Relaxed structures from a DFT study of these cases:
- an N dangling bond (backed by two Si) with added H near the interface of SiO2 on Si3N4 (model 2)
- an N dangling bond (backed by two Si) near the interface of SiO2 on Si3N4 (model 2)

They can include metastable forms and reference structures, such as a clean host or a free molecule. Learned potentials proposed many of the starting structures, and made any amorphous part.

A periodic cell (H16N81O72Si94, charge -1), relaxed in HSE06:
263
Lattice="11.3 0 0 0 11.3 0 -0.2279 0.9257 25.4412" pbc="T T T"
O 9.849 2.142 0.079
O 3.123 3.382 0.11
O 10.47 9.259 0.143
Si 1.557 0.637 0.161
H 6.296 5.04 0.407
N 7.23 5.186 0.769
N 2.109 5.872 0.848
O 10.675 6.518 0.814
Si 8.71 1.306 0.893
O 2.933 0.947 1.004
H 7.667 9.01 1
H 2.077 8.149 1.135
N 0.376 0.118 1.272
N 7.342 2.36 1.346
N 7.005 8.299 1.259
Si 0.223 9.674 1.326
Si 3.084 2.505 1.473
N 1.803 9.054 1.528
N 9.595 4.223 1.555
Si 7.332 6.629 1.674
Si 7.897 3.962 1.79
H 5.662 0.455 1.902
N 1.594 3.044 2.228
Si 1.789 4.954 2.172
Si 10.217 5.738 2.169
Si 6.008 1.804 2.389
N 9.227 0.87 2.496
N 4.499 2.754 2.481
N 5.904 6.665 2.575
Si 5.879 8.345 2.558
Si 10.807 0.198 2.768
N 8.749 6.503 2.754
N 10.732 9.787 2.841
N 4.323 8.898 2.942
H 5.264 5.999 2.956
Si 2.681 9.301 3
N 0.38 5.586 3.065
H 2.803 0.362 3.211
H 10.03 9.172 3.212
N 7.496 4.26 3.49
N 2.779 4.908 3.596
N 2.815 10.852 3.807
Si 1.123 2.467 3.857
Si 3.792 3.537 3.921
Si 8.466 1.249 3.992
N 6.798 1.746 3.963
N 0.275 0.958 4.106
N 6.467 8.928 4.13
Si 8.169 5.675 4.165
N 1.981 8.298 4.218
H 1.001 8.553 4.306
Si 1.232 5.078 4.474
N 2.675 2.407 4.586
Si 4.802 8.795 4.613
Si 6.711 3.339 4.712
N 0.361 3.636 4.901
N 9.187 2.454 5.053
N 5.055 3.758 5.066
N 9.566 5.46 5.205
N 4.253 7.217 5.217
N 8.85 11.277 5.18
N 7.037 6.413 5.267
Si 7.313 8.128 5.357
Si 3.338 11.141 5.442
Si 2.592 7.414 5.516
N 8.996 8.246 5.536
Si 10.094 3.844 5.602
Si 0.421 0.283 5.757
N 1.757 5.912 5.815
N 4.248 9.789 5.867
Si 9.46 9.855 5.947
N 11.201 9.915 5.93
N 4.276 1.107 6.206
Si 2.846 2.035 6.227
Si 5.534 6.709 6.163
N 1.972 0.51 6.335
Si 9.213 1.274 6.285
N 7.35 3.797 6.265
Si 9.567 6.784 6.372
N 6.249 8.229 6.734
Si 4.872 3.86 6.815
N 10.769 1.162 6.92
N 2.062 8.027 7.081
Si 0.519 8.809 7.133
N 3.197 3.473 7.16
N 11.011 7.218 7.156
Si 5.321 9.584 7.228
Si 7.22 5.189 7.326
N 5.467 5.458 7.31
Si 1.257 6.46 7.323
N 10.175 3.812 7.419
N 8.794 10.048 7.519
N 6.132 11.064 7.518
N 8.206 1.449 7.641
Si 5.028 1.072 7.718
Si 7.3 2.859 7.732
N 8.592 6.18 7.654
N 5.631 2.65 7.832
Si 10.837 2.375 8.124
Si 7.7 11.177 8.127
H 9.081 9.354 8.196
N 1.129 2.652 8.632
Si 2.366 3.8 8.602
Si 9.274 4.837 8.562
N 0.116 9.523 8.607
H 11.141 10.493 8.56
N 7.709 4.152 8.741
N 1.813 5.48 8.671
N 4.61 9.368 8.736
H 4.122 8.488 8.927
N 4.258 0.805 9.287
H 7.724 11.02 9.555
N 10.37 1.912 9.828
N 10.089 5.246 10.018
Si 4.494 10.529 9.951
N 3.215 3.428 10.135
Si 2.203 6.407 10.056
N 3.688 7.277 10.057
Si 0.023 8.83 10.149
Si 0.728 2.171 10.236
H 4.573 6.845 10.276
N 1.355 7.837 10.42
Si 3.566 1.773 10.515
N 9.757 8.119 10.6
H 7.066 8.42 10.594
N 1.946 1.153 10.803
N 3.079 10.075 10.934
Si 9.639 6.512 11.059
Si 2.889 8.405 11.106
N 5.756 10.719 11.149
N 7.857 1.57 11.239
N 0.226 10.18 11.152
N 0.715 3.522 11.258
Si 9.513 1.989 11.368
H 7.248 2.37 11.364
Si 8.272 8.662 11.381
N 8.602 10.334 11.443
Si 2.296 3.981 11.512
Si 10.704 4.509 11.504
Si 1.712 10.963 11.545
N 2.252 5.627 11.587
O 8.06 6.323 11.606
Si 7.287 11.353 11.731
Si 10.144 10.635 12.015
N 4.414 1.614 12.102
N 9.527 3.502 12.187
N 10.721 6.039 12.341
N 10.443 0.981 12.417
O 4.645 5.38 12.416
Si 5.102 11.373 12.586
N 3.242 7.876 12.693
Si 3.264 6.196 12.834
O 7.048 3.948 12.937
O 2.689 3.399 12.958
N 8.173 8.254 13.099
Si 7.815 6.582 13.255
N 1.559 11.216 13.292
Si 5.741 4.766 13.425
H 3.596 8.523 13.378
N 6.634 11.4 13.379
Si 3.93 2.547 13.491
Si 8.581 3.902 13.534
O 4.071 10.521 13.473
N 10.306 10.147 13.656
Si -0.05 11.578 13.809
O 6.381 6.19 13.939
N 8.878 5.501 14.115
Si 10.411 6.286 14.052
O 4.957 3.583 14.229
Si 9.182 9.054 14.264
Si 2.903 11.288 14.304
O 2.891 5.773 14.355
O 3.457 1.49 14.609
O 8.759 2.816 14.731
O 10.091 7.757 14.719
O 0.325 5.706 14.941
Si 6.929 11.007 15.03
O 8.171 9.932 15.233
O 0.063 0.902 15.265
Si 1.82 5.57 15.547
O 5.614 10.324 15.707
O 2.889 10.548 15.731
O 7.151 1.097 15.871
Si 8.278 2.221 16.168
O 1.877 4.079 16.174
Si 4.254 10.155 16.549
O 2.183 6.673 16.672
Si 10.967 0.879 16.838
O 9.427 1.351 16.927
O 4.044 8.609 16.93
O 7.819 3.515 17.058
O 3.035 2.051 17.348
Si 1.781 3.052 17.418
O 9.001 5.966 17.41
O 0.476 2.109 17.471
O 10.665 8.086 17.527
O 0.048 10.714 17.462
Si 2.956 7.676 17.681
O 4.328 11.088 17.858
Si 7.891 4.882 17.953
O 6.4 5.553 18.068
Si 0.235 9.274 18.236
Si 10.091 6.777 18.314
O 1.788 8.686 18.305
Si 3.757 1.154 18.471
O 3.942 6.773 18.643
O 1.765 3.882 18.791
O 0.073 5.881 18.767
O 4.96 2.061 19.044
Si 5.25 5.94 19.18
O 8.476 4.556 19.418
O 2.718 0.815 19.679
Si 0.821 4.796 19.726
O 9.376 7.324 19.664
O 10.841 9.486 19.704
O 4.684 4.559 19.81
O 8.768 2.12 20.116
Si 4.945 3.061 20.318
O 10.91 3.879 20.338
O 6.002 6.734 20.381
Si 9.308 3.647 20.455
Si 9.873 8.528 20.627
O 1.872 5.455 20.76
O 6.439 11.761 20.783
Si 7.476 1.691 21.004
O 6.419 2.948 20.99
Si 2.936 1.136 21.26
O 3.731 2.577 21.305
O 8.537 9.189 21.263
O 10.799 7.953 21.809
O 3.984 11.339 21.852
O 1.521 1.084 22.041
O 8.87 4.015 21.952
Si 5.896 6.508 21.997
Si 2.647 6.031 22.097
Si 5.569 11.315 22.12
O 4.275 6.263 22.196
O 2.095 7.541 22.201
O 8.162 1.323 22.429
O 6.108 9.848 22.381
O 6.606 5.196 22.582
Si 7.528 9.106 22.551
O 1.097 9.914 22.567
O 6.88 7.618 22.709
Si 0.798 8.341 22.701
Si 0.799 11.387 23.136
Si 7.886 4.431 23.178
O 2.155 5.007 23.233
O 5.878 0.924 23.444
O 10.485 11.532 23.391
Si 7.334 1.566 23.806
O 8.379 9.825 23.755
O 7.212 3.16 23.934
O 8.83 5.19 24.23
O 0.502 7.963 24.208
Si 9.357 10.956 24.46
O 1.056 2.822 24.596
Si 1.552 4.385 24.604
O 1.531 11.624 24.558
N 0.112 5.25 24.978
N 8.243 12.205 25.122
Si 9.861 4.677 25.407
Si 0.476 6.915 25.434

A periodic cell (H16N81O72Si94, charge -1), relaxed in HSE06:
263
Lattice="11.3 0 0 0 11.3 0 -0.2279 0.9257 25.4412" pbc="T T T"
O 9.774 2.14 0.011
O 10.486 9.304 0.096
Si 1.521 0.783 0.188
O 3.341 3.296 0.162
H 6.236 5.011 0.435
N 1.932 5.28 0.561
H 2.422 9.007 0.675
N 7.17 5.163 0.793
O 10.673 6.562 0.806
Si 8.698 1.291 0.887
O 2.939 0.858 1.038
H 7.662 8.981 0.957
N 0.325 0.19 1.25
N 7.002 8.279 1.245
Si 0.243 9.742 1.267
N 7.334 2.332 1.362
Si 3.182 2.407 1.478
N 9.57 4.222 1.479
N 1.832 9.124 1.487
Si 7.312 6.608 1.675
Si 7.881 3.942 1.778
H 5.721 0.387 1.956
Si 1.738 4.729 2.12
Si 10.203 5.711 2.117
N 1.628 2.917 2.231
Si 6.039 1.748 2.429
N 9.228 0.857 2.499
N 4.534 2.659 2.547
N 5.896 6.672 2.591
Si 5.892 8.352 2.552
N 8.752 6.482 2.736
Si 10.813 0.2 2.767
N 10.809 9.78 2.809
N 4.337 8.92 2.925
N 0.41 5.531 2.964
H 5.264 6.015 3
Si 2.691 9.317 2.981
H 2.807 0.361 3.227
H 10.134 9.133 3.181
N 7.512 4.24 3.49
N 2.786 4.859 3.506
N 2.831 10.853 3.825
Si 1.14 2.423 3.874
Si 3.809 3.501 3.925
Si 8.488 1.24 4.003
N 6.823 1.726 3.999
N 0.283 0.932 4.124
N 6.481 8.935 4.123
Si 8.182 5.661 4.154
N 1.979 8.296 4.176
H 1.013 8.586 4.305
Si 1.255 5.073 4.411
N 2.679 2.406 4.62
Si 4.815 8.805 4.601
Si 6.722 3.33 4.716
N 0.37 3.641 4.857
N 9.215 2.445 5.058
N 5.065 3.758 5.07
N 9.587 5.455 5.187
N 4.267 7.216 5.187
N 8.872 11.269 5.187
N 7.051 6.409 5.252
Si 7.326 8.124 5.346
Si 2.604 7.416 5.475
N 9.01 8.24 5.529
Si 3.352 11.138 5.454
Si 10.116 3.839 5.589
Si 0.436 0.265 5.772
N 1.776 5.905 5.758
N 4.262 9.783 5.867
N 11.215 9.898 5.928
Si 9.474 9.845 5.95
Si 5.545 6.704 6.144
N 4.289 1.101 6.219
Si 9.234 1.268 6.291
Si 2.857 2.024 6.254
N 7.365 3.793 6.263
N 1.986 0.496 6.354
Si 9.582 6.775 6.358
N 6.26 8.221 6.722
Si 4.887 3.856 6.819
N 10.787 1.149 6.931
N 2.079 8.011 7.045
N 11.034 7.196 7.134
Si 0.535 8.788 7.125
N 3.214 3.467 7.172
Si 5.336 9.576 7.227
Si 7.234 5.186 7.322
N 5.481 5.458 7.301
Si 1.282 6.439 7.283
N 10.197 3.809 7.409
N 8.808 10.037 7.523
N 6.148 11.056 7.521
N 8.222 1.444 7.642
N 8.609 6.176 7.642
Si 5.047 1.067 7.726
Si 7.318 2.856 7.731
N 5.649 2.647 7.835
Si 10.851 2.372 8.126
Si 7.716 11.171 8.129
H 9.083 9.337 8.198
H 11.151 10.472 8.541
N 1.142 2.649 8.634
Si 2.379 3.796 8.606
Si 9.294 4.835 8.554
N 1.832 5.478 8.65
N 0.134 9.505 8.597
N 7.728 4.152 8.736
N 4.624 9.361 8.735
H 4.138 8.48 8.928
N 4.27 0.801 9.29
H 7.74 11.018 9.556
N 10.379 1.911 9.826
N 10.103 5.245 10.013
Si 2.21 6.404 10.044
Si 4.503 10.523 9.951
N 3.225 3.424 10.139
N 3.696 7.272 10.054
Si 0.031 8.825 10.144
Si 0.736 2.167 10.238
H 4.578 6.836 10.277
N 1.363 7.831 10.413
Si 3.575 1.768 10.517
N 9.764 8.118 10.592
H 7.074 8.421 10.587
N 1.956 1.149 10.801
N 3.086 10.068 10.931
Si 9.646 6.51 11.053
Si 2.894 8.398 11.103
N 0.233 10.177 11.146
N 5.764 10.715 11.15
N 7.864 1.568 11.238
N 0.721 3.518 11.259
Si 9.52 1.988 11.367
H 7.255 2.367 11.364
Si 8.28 8.661 11.376
N 8.61 10.333 11.441
Si 2.302 3.977 11.513
Si 10.711 4.508 11.503
Si 1.719 10.958 11.543
N 2.254 5.624 11.578
O 8.066 6.324 11.598
Si 7.294 11.351 11.732
Si 10.153 10.633 12.012
N 4.422 1.611 12.103
N 9.532 3.502 12.184
N 10.723 6.04 12.338
N 10.453 0.98 12.415
O 4.64 5.377 12.418
Si 5.109 11.37 12.586
N 3.238 7.871 12.692
Si 3.257 6.19 12.835
O 7.05 3.951 12.927
O 2.695 3.396 12.959
N 8.179 8.253 13.093
Si 7.818 6.582 13.247
N 1.564 11.213 13.289
Si 5.743 4.766 13.421
H 3.594 8.518 13.376
N 6.64 11.398 13.379
Si 3.937 2.544 13.491
Si 8.582 3.902 13.529
O 4.075 10.518 13.47
N 10.312 10.145 13.653
Si -0.044 11.575 13.81
O 6.382 6.193 13.929
Si 10.409 6.286 14.05
N 8.877 5.502 14.109
O 4.964 3.582 14.228
Si 9.185 9.054 14.262
Si 2.908 11.285 14.302
O 2.88 5.764 14.356
O 3.464 1.487 14.608
O 8.757 2.815 14.724
O 10.09 7.757 14.72
O 0.318 5.7 14.938
Si 6.931 11.007 15.031
O 8.174 9.933 15.23
O 0.07 0.896 15.269
Si 1.809 5.582 15.555
O 5.616 10.324 15.707
O 2.89 10.545 15.728
O 7.149 1.1 15.868
Si 8.277 2.223 16.165
O 1.861 4.109 16.22
Si 4.255 10.163 16.553
O 2.164 6.712 16.655
Si 10.965 0.878 16.842
O 9.423 1.347 16.918
O 4.046 8.622 16.949
O 7.825 3.519 17.053
O 3.018 2.075 17.355
O 0.462 2.114 17.478
Si 1.76 3.069 17.453
O 9.008 5.962 17.459
O 0.038 10.712 17.469
O 10.66 8.076 17.565
Si 2.946 7.689 17.682
O 4.326 11.112 17.849
Si 7.883 4.876 17.967
O 6.389 5.544 18.055
O 1.784 8.698 18.316
Si 0.228 9.277 18.255
Si 10.094 6.772 18.369
Si 3.747 1.171 18.469
O 3.92 6.758 18.627
O 1.734 3.872 18.845
O 0.074 5.883 18.836
O 4.948 2.08 19.04
Si 5.239 5.945 19.166
O 8.437 4.529 19.437
O 2.705 0.824 19.67
O 9.386 7.328 19.719
O 10.839 9.498 19.724
O 4.682 4.573 19.822
Si 0.796 4.778 19.8
O 8.736 2.089 20.141
Si 4.929 3.071 20.322
O 5.997 6.766 20.343
O 10.863 3.865 20.378
Si 9.262 3.622 20.484
Si 9.848 8.569 20.653
O 6.382 11.743 20.794
O 1.833 5.403 20.869
Si 7.434 1.662 21.017
O 6.396 2.93 20.998
O 8.488 9.237 21.231
Si 2.906 1.156 21.252
O 3.714 2.585 21.302
O 10.731 8.067 21.901
O 3.924 11.337 21.858
O 1.476 1.145 22.009
O 8.786 3.985 21.972
Si 5.863 6.543 21.958
Si 2.62 6.101 22.148
O 2.033 7.611 22.122
Si 5.51 11.287 22.126
O 4.242 6.393 22.152
O 6.054 9.816 22.377
O 8.095 1.289 22.45
O 6.484 5.177 22.517
Si 7.499 9.112 22.532
O 1.106 9.992 22.613
O 6.896 7.604 22.679
Si 0.789 8.421 22.713
Si 7.737 4.398 23.146
Si 0.751 11.476 23.122
O 10.432 11.575 23.347
O 2.246 5.208 23.407
O 5.815 0.861 23.472
O 8.354 9.829 23.738
Si 7.256 1.537 23.82
O 7.07 3.125 23.907
O 8.591 5.19 24.234
O 0.595 8.041 24.248
Si 9.326 10.978 24.429
O 1.453 11.784 24.544
N -0.115 5.297 24.67
O 1.093 3.073 24.803
Si 1.634 4.697 24.853
N 8.198 12.191 25.127
Si 9.75 4.679 25.28
Si 0.292 6.847 25.283
